Relaxed crystal structures

InAlNbTe5 (R3m), relaxed in r2SCAN+rVV10:
{"group": "R3m", "cell": {"a": 4.041, "c": 51.215}, "sites": [["In", "3a", 0, 0, 0], ["Al", "3a", 0, 0, 0.4188], ["Nb", "3a", 0, 0, 0.5411], ["Te", "3a", 0, 0, 0.0534], ["Te", "3a", 0, 0, 0.1755], ["Te", "3a", 0, 0, 0.3039], ["Te", "3a", 0, 0, 0.7796], ["Te", "3a", 0, 0, 0.907]]}

InAlNbTe5 (P-1), relaxed in r2SCAN+rVV10:
{"group": "P-1", "cell": {"a": 7.351, "b": 7.354, "c": 21.975, "alpha": 92.05, "beta": 94.14, "gamma": 119.91}, "sites": [["In", "2i", 0.0951, 0.1078, 0.3124], ["In", "2i", 0.1672, 0.8334, 0.4999], ["Al", "2i", 0.2265, 0.5557, 0.687], ["Al", "2i", 0.4313, 0.7862, 0.3115], ["Nb", "1a", 0, 0, 0], ["Nb", "1c", 0, 0.5, 0], ["Nb", "1d", 0.5, 0, 0], ["Nb", "1e", 0.5, 0.5, 0], ["Te", "2i", 0.0816, 0.4482, 0.255], ["Te", "2i", 0.1784, 0.1828, 0.4357], ["Te", "2i", 0.1955, 0.8554, 0.0835], ["Te", "2i", 0.1979, 0.3571, 0.0836], ["Te", "2i", 0.2132, 0.5214, 0.5712], ["Te", "2i", 0.2739, 0.2594, 0.7427], ["Te", "2i", 0.3034, 0.1417, 0.9167], ["Te", "2i", 0.3031, 0.6426, 0.916], ["Te", "2i", 0.4331, 0.1028, 0.2549], ["Te", "2i", 0.4737, 0.7928, 0.4275]]}

InAlNbTe5 (P-1), relaxed in r2SCAN+rVV10:
{"group": "P-1", "cell": {"a": 7.406, "b": 12.864, "c": 22.353, "alpha": 95.12, "beta": 92.62, "gamma": 90}, "sites": [["Nb", "1a", 0, 0, 0], ["Nb", "1d", 0.5, 0, 0], ["Nb", "1c", 0, 0.5, 0], ["Nb", "1e", 0.5, 0.5, 0], ["Nb", "2i", 0.2493, 0.2266, -0.0008], ["Nb", "2i", 0.7504, 0.227, -0.0008], ["Te", "2i", 0.0115, 0.1757, 0.0848], ["Te", "2i", 0.5116, 0.1768, 0.0845], ["Te", "2i", 0.2615, 0.4224, 0.0778], ["Te", "2i", 0.7601, 0.4224, 0.0779], ["Te", "2i", 0.0107, 0.6838, 0.0782], ["Te", "2i", 0.5109, 0.6845, 0.0783], ["Te", "2i", 0.262, 0.9376, 0.086], ["Te", "2i", 0.7621, 0.9379, 0.086], ["Te", "2i", 0.9272, 0.9047, 0.4342], ["Te", "2i", 0.9208, 0.2585, 0.4065], ["Te", "2i", 0.9086, 0.5774, 0.4133], ["Te", "2i", 0.4297, 0.0788, 0.4354], ["Te", "2i", 0.4096, 0.4023, 0.4152], ["Te", "2i", 0.4192, 0.7179, 0.404], ["Te", "2i", 0.0509, 0.0549, 0.2515], ["Te", "2i", 0.0315, 0.3767, 0.2287], ["Te", "2i", 0.0404, 0.7347, 0.2586], ["Te", "2i", 0.5497, 0.8729, 0.2493], ["Te", "2i", 0.5415, 0.196, 0.2615], ["Te", "2i", 0.5293, 0.5424, 0.2272], ["In", "2i", 0.0856, 0.0623, 0.374], ["In", "2i", 0.87, 0.5498, 0.2908], ["In", "2i", 0.3717, 0.3916, 0.2927], ["In", "2i", 0.5845, 0.9043, 0.3718], ["Al", "2i", 0.892, 0.2272, 0.2856], ["Al", "2i", 0.0684, 0.738, 0.3785], ["Al", "2i", 0.5696, 0.2307, 0.3812], ["Al", "2i", 0.391, 0.7109, 0.2832]]}

InAlNbTe5 (P-1), relaxed in r2SCAN+rVV10:
{"group": "P-1", "cell": {"a": 7.4, "b": 9.605, "c": 7.277, "alpha": 93.84, "beta": 91.01, "gamma": 81.65}, "sites": [["Nb", "2i", 0.1841, 0.0362, -0.0637], ["Te", "2i", 0.9641, 0.2065, 0.1994], ["Te", "2i", 1.1332, 0.9372, 0.2837], ["Te", "2i", 0.487, 0.1432, 0.1685], ["Te", "2i", 0.2753, 0.2335, 0.6825], ["Te", "2i", 0.7631, 0.4371, 0.8917], ["Al", "2i", 0.4516, 0.343, -0.0516], ["In", "1g", 0, 0.5, 0.5], ["In", "1h", 0.5, 0.5, 0.5]]}

InAlNbTe5 (P2), relaxed in r2SCAN+rVV10:
{"group": "P2", "cell": {"a": 7.416, "b": 12.959, "c": 22.294, "beta": 92.53}, "sites": [["Nb", "1a", 0, 0.0832, 0], ["Nb", "1c", 0.5, 0.0833, 0], ["Nb", "1a", 0, 0.5846, 0], ["Nb", "1c", 0.5, 0.5844, 0], ["Nb", "2e", 0.2499, 0.3343, 0], ["Nb", "2e", 0.25, 0.8327, -0.0003], ["Te", "2e", 0.0104, 0.25, 0.0814], ["Te", "2e", 0.5114, 0.2503, 0.0814], ["Te", "2e", 0.2607, 0.5003, 0.0817], ["Te", "2e", 0.7609, 0.5009, 0.0819], ["Te", "2e", 0.0116, 0.75, 0.0824], ["Te", "2e", 0.5104, 0.7498, 0.0824], ["Te", "2e", 0.2607, -0.0015, 0.0816], ["Te", "2e", 0.7607, -0.0002, 0.0818], ["Te", "2e", 0.1776, 0.6646, 0.4345], ["Te", "2e", 0.1697, 0.019, 0.4064], ["Te", "2e", 0.1614, 0.3399, 0.4161], ["Te", "2e", 0.6775, 0.837, 0.4345], ["Te", "2e", 0.661, 0.1614, 0.4162], ["Te", "2e", 0.6696, 0.4826, 0.4066], ["Te", "2e", 0.7814, 0.3336, 0.2308], ["Te", "2e", 0.7912, 0.983, 0.2612], ["Te", "2e", 0.7984, 0.6585, 0.2507], ["Te", "2e", 0.2815, 0.1679, 0.2306], ["Te", "2e", 0.2985, 0.843, 0.2507], ["Te", "2e", 0.2913, 0.5186, 0.2611], ["In", "2e", 0.3345, 0.8295, 0.3728], ["In", "2e", 0.8345, 0.6721, 0.3729], ["In", "2e", 0.6219, 0.1718, 0.294], ["In", "2e", 0.1219, 0.3298, 0.2939], ["Al", "2e", 0.3189, 0.5053, 0.3809], ["Al", "2e", 0.8188, 0.9963, 0.3809], ["Al", "2e", 0.6416, 0.4927, 0.2858], ["Al", "2e", 0.1415, 0.0088, 0.2857]]}

InAlNbTe5 (P21), relaxed in r2SCAN+rVV10:
{"group": "P2_1", "cell": {"a": 7.417, "b": 12.932, "c": 22.218, "beta": 92.32}, "sites": [["Nb", "2a", 0.2496, 0.0833, -0.0003], ["Nb", "2a", 0.7503, 0.0832, -0.0003], ["Nb", "2a", -0.0004, 0.3324, -0.0015], ["Nb", "2a", 0.4997, 0.3332, -0.0019], ["Te", "2a", 0.7588, 0.2503, 0.0805], ["Te", "2a", 0.2605, 0.2505, 0.0805], ["Te", "2a", 0.0097, 0.4979, 0.0817], ["Te", "2a", 0.5099, 0.4991, 0.0816], ["Te", "2a", 0.7606, 0.7486, 0.084], ["Te", "2a", 0.2602, 0.7483, 0.084], ["Te", "2a", 0.0099, -0.0007, 0.0824], ["Te", "2a", 0.5098, 0.0011, 0.0824], ["Te", "2a", 0.9216, 0.6689, 0.4402], ["Te", "2a", 0.9106, 0.0186, 0.4073], ["Te", "2a", 0.9037, 0.3438, 0.4145], ["Te", "2a", 0.4214, 0.8335, 0.4403], ["Te", "2a", 0.4032, 0.1585, 0.4146], ["Te", "2a", 0.4105, 0.4839, 0.4075], ["Te", "2a", 0.5263, 0.3349, 0.2307], ["Te", "2a", 0.5379, 0.9788, 0.2618], ["Te", "2a", 0.5504, 0.6598, 0.2531], ["Te", "2a", 0.0265, 0.1675, 0.2304], ["Te", "2a", 0.0503, 0.8426, 0.253], ["Te", "2a", 0.0382, 0.5237, 0.2617], ["In", "2a", 0.083, 0.8295, 0.3759], ["In", "2a", 0.583, 0.6729, 0.376], ["In", "2a", 0.3697, 0.1692, 0.2921], ["In", "2a", 0.8698, 0.3333, 0.2919], ["Al", "2a", 0.0607, 0.512, 0.3824], ["Al", "2a", 0.5607, 0.9905, 0.3825], ["Al", "2a", 0.3874, 0.4945, 0.2868], ["Al", "2a", 0.8873, 0.0079, 0.2867]]}

InAlNbTe5 (P-1), relaxed in r2SCAN+rVV10:
{"group": "P-1", "cell": {"a": 7.402, "b": 7.442, "c": 43.803, "alpha": 94.21, "beta": 82.96, "gamma": 119.71}, "sites": [["Nb", "2i", -0.053, 0.0093, 0.0795], ["Nb", "2i", 0.4468, 0.0087, 0.0799], ["Nb", "2i", -0.054, 0.5098, 0.0795], ["Nb", "2i", 0.4471, 0.5092, 0.0794], ["Te", "2i", 0.1411, 0.3383, 0.0379], ["Te", "2i", 0.6406, 0.3366, 0.038], ["Te", "2i", 0.1422, 0.8383, 0.038], ["Te", "2i", 0.6413, 0.838, 0.0379], ["Te", "2i", 0.0847, 0.3472, 0.1214], ["Te", "2i", 0.5842, 0.3461, 0.1219], ["Te", "2i", 0.0839, 0.8461, 0.1218], ["Te", "2i", 0.5861, 0.8447, 0.1217], ["Te", "2i", 0.3565, 0.0028, 0.1998], ["Te", "2i", 1.0197, 0.2782, 0.2101], ["Te", "2i", 0.7317, 0.6598, 0.2118], ["Te", "2i", 1.0076, 0.9337, 0.3002], ["Te", "2i", 0.3422, 0.6558, 0.2908], ["Te", "2i", 0.6295, 0.2805, 0.2877], ["In", "2i", 0.3501, 0.6755, 0.225], ["In", "2i", 0.0089, 0.26, 0.2758], ["Al", "2i", 0.6651, 0.2888, 0.226], ["Al", "2i", 0.6994, 0.6522, 0.2736], ["Te", "2i", 0.5653, 0.0266, 0.3671], ["Te", "2i", 0.233, 0.3076, 0.3757], ["Te", "2i", -0.0568, 0.6821, 0.379], ["Te", "2i", 0.2222, 0.955, 0.4664], ["Te", "2i", 0.5543, 0.6738, 0.4577], ["Te", "2i", 0.8444, 0.2991, 0.4545], ["In", "2i", 0.564, 0.7015, 0.3919], ["In", "2i", 0.2237, 0.28, 0.4414], ["Al", "2i", 0.8756, 0.3108, 0.3929], ["Al", "2i", -0.0884, 0.6703, 0.4406]]}

InAlNbTe5 (P1), relaxed in r2SCAN+rVV10:
{"group": "P1", "cell": {"a": 7.444, "b": 7.429, "c": 21.753, "alpha": 93.82, "beta": 85.47, "gamma": 119.7}, "sites": [["Nb", "1a", 0, 0, 0], ["Nb", "1a", 0.4996, 0.0003, -0.0005], ["Nb", "1a", -0.0013, 0.498, -0.0001], ["Nb", "1a", 0.4994, 0.5001, 0.0006], ["Te", "1a", 0.1514, 0.3414, 0.0845], ["Te", "1a", 0.6517, 0.3413, 0.0839], ["Te", "1a", 0.1514, 0.8406, 0.0838], ["Te", "1a", 0.6521, 0.844, 0.0842], ["Te", "1a", 0.1833, 0.3243, 0.9164], ["Te", "1a", 0.6801, 0.325, 0.9157], ["Te", "1a", 0.1809, 0.8224, 0.9157], ["Te", "1a", 0.6818, 0.8236, 0.916], ["Te", "1a", 0.2315, 0.1933, 0.5744], ["Te", "1a", 0.599, -0.1194, 0.5817], ["Te", "1a", -0.0818, 0.5091, 0.5801], ["Te", "1a", 0.6049, 0.4803, 0.4264], ["Te", "1a", 0.2378, -0.2065, 0.4192], ["Te", "1a", -0.0815, 0.1641, 0.4204], ["Te", "1a", 0.2151, -0.1228, 0.7348], ["Te", "1a", -0.0786, 0.1725, 0.7592], ["Te", "1a", 0.4903, 0.4493, 0.7468], ["Te", "1a", 0.6195, 0.7955, 0.2659], ["Te", "1a", -0.0886, 0.5005, 0.243], ["Te", "1a", 0.343, 0.2217, 0.2523], ["Al", "1a", 0.243, 0.143, 0.4513], ["Al", "1a", 0.5934, 0.5307, 0.5495], ["Al", "1a", 0.2388, -0.1351, 0.6137], ["Al", "1a", 0.5974, -0.1915, 0.387], ["In", "1a", 0.5767, -0.1653, 0.7172], ["In", "1a", 0.8649, 0.4761, 0.7159], ["In", "1a", 0.2582, -0.1619, 0.2836], ["In", "1a", -0.0301, 0.1966, 0.2846]]}

InAlNbTe5 (P21), no spin, relaxed in r2SCAN+rVV10:
{"group": "P2_1", "cell": {"a": 7.392, "b": 12.917, "c": 22.112, "beta": 92.33}, "sites": [["Nb", "2a", 0.2376, 0.0838, -0.0005], ["Nb", "2a", 0.762, 0.0833, -0.0004], ["Nb", "2a", -0.0004, 0.3174, -0.0013], ["Nb", "2a", 0.4989, 0.3259, -0.0022], ["Te", "2a", 0.7571, 0.2453, 0.0818], ["Te", "2a", 0.2619, 0.2455, 0.082], ["Te", "2a", 0.0097, 0.4891, 0.0815], ["Te", "2a", 0.5097, 0.4952, 0.0787], ["Te", "2a", 0.7604, 0.7437, 0.086], ["Te", "2a", 0.2616, 0.7436, 0.0857], ["Te", "2a", 0.0098, -0.0095, 0.0817], ["Te", "2a", 0.5095, -0.0025, 0.0798], ["Te", "2a", 0.921, 0.6652, 0.4405], ["Te", "2a", 0.91, 0.0155, 0.4063], ["Te", "2a", 0.9026, 0.3394, 0.4135], ["Te", "2a", 0.4205, 0.8306, 0.4402], ["Te", "2a", 0.4019, 0.1557, 0.4136], ["Te", "2a", 0.4099, 0.48, 0.4069], ["Te", "2a", 0.5249, 0.3326, 0.2288], ["Te", "2a", 0.5357, 0.9749, 0.2601], ["Te", "2a", 0.5496, 0.6575, 0.2522], ["Te", "2a", 0.0252, 0.1635, 0.2283], ["Te", "2a", 0.0494, 0.8381, 0.2518], ["Te", "2a", 0.0361, 0.5211, 0.2605], ["In", "2a", 0.0817, 0.8257, 0.3753], ["In", "2a", 0.5819, 0.6696, 0.3758], ["In", "2a", 0.3696, 0.1662, 0.2904], ["In", "2a", 0.8693, 0.3298, 0.2903], ["Al", "2a", 0.0592, 0.5084, 0.3818], ["Al", "2a", 0.559, 0.9872, 0.3814], ["Al", "2a", 0.3862, 0.4918, 0.2857], ["Al", "2a", 0.8859, 0.0038, 0.2851]]}

InAlNbTe5 (P21/c), relaxed in r2SCAN+rVV10:
{"group": "P2_1/c", "cell": {"a": 21.879, "b": 12.884, "c": 7.331, "beta": 93.77}, "sites": [["In", "4e", 0.1155, 0.0195, 0.025], ["In", "4e", 0.2174, 0.671, 0.3954], ["Al", "4e", 0.118, 0.1675, 0.5389], ["Al", "4e", 0.2132, 0.5055, 0.913], ["Nb", "4e", 0.4665, 0.1366, 0.6182], ["Nb", "4e", 0.4666, 0.1375, 0.1183], ["Te", "4e", 0.0571, 0.1871, 0.8427], ["Te", "4e", 0.0899, 0.5169, 0.8952], ["Te", "4e", 0.092, 0.6674, 0.3518], ["Te", "4e", 0.2347, 0.1664, 0.5842], ["Te", "4e", 0.2472, 0.0202, 0.0752], ["Te", "4e", 0.2784, 0.6586, 0.0662], ["Te", "4e", 0.3878, 0.2499, 0.3531], ["Te", "4e", 0.4227, 0.5161, 0.36], ["Te", "4e", 0.4229, 0.5158, 0.8591], ["Te", "4e", 0.4549, 0.749, 0.6165]]}
